Relaxed crystal structures

Sr2YTaO6 (P21/c), relaxed in HSE06:
{"group": "P2_1/c", "cell": {"a": 5.796, "b": 5.878, "c": 10.057, "beta": 125}, "sites": [["Sr", "4e", 0.2579, 0.036, 0.7495], ["Y", "2a", 0, 0, 0], ["Ta", "2d", 0.5, 0, 0.5], ["O", "4e", 0.1851, 0.0245, 0.2657], ["O", "4e", 0.2675, 0.6973, 0.0407], ["O", "4e", 0.3502, 0.2264, 0.0449]]}

YGaO3 (Pnma), relaxed in HSE06:
{"group": "Pnma", "cell": {"a": 5.529, "b": 7.539, "c": 5.249}, "sites": [["Y", "4c", 0.0674, 0.25, 0.4817], ["Ga", "4a", 0, 0, 0], ["O", "4c", 0.4635, 0.25, 0.6072], ["O", "8d", 0.1966, 0.5552, 0.6953]]}

YSc3O6 (P21/m), relaxed in HSE06:
{"group": "P2_1/m", "cell": {"a": 8.641, "b": 3.18, "c": 8.769, "beta": 107.97}, "sites": [["Y", "2e", 0.0561, 0.25, 0.1942], ["Sc", "2e", 0.1675, 0.25, 0.5909], ["Sc", "2e", 0.4512, 0.25, 0.3307], ["Sc", "2e", 0.677, 0.25, 0.0089], ["O", "2e", 0.1173, 0.25, 0.9557], ["O", "2e", 0.3981, 0.25, 0.5593], ["O", "2e", 0.4642, 0.25, 0.1017], ["O", "2e", 0.7221, 0.25, 0.7706], ["O", "2e", 0.7951, 0.25, 0.2572], ["O", "2e", 0.9246, 0.25, 0.5924]]}

YSc3O6 (Ia-3), relaxed in HSE06:
{"group": "Ia-3", "cell": {"a": 10.019}, "sites": [["Y", "8a", 0, 0, 0], ["Sc", "24d", 0.2809, 0, 0.25], ["O", "48e", 0.102, 0.1478, 0.6322]]}
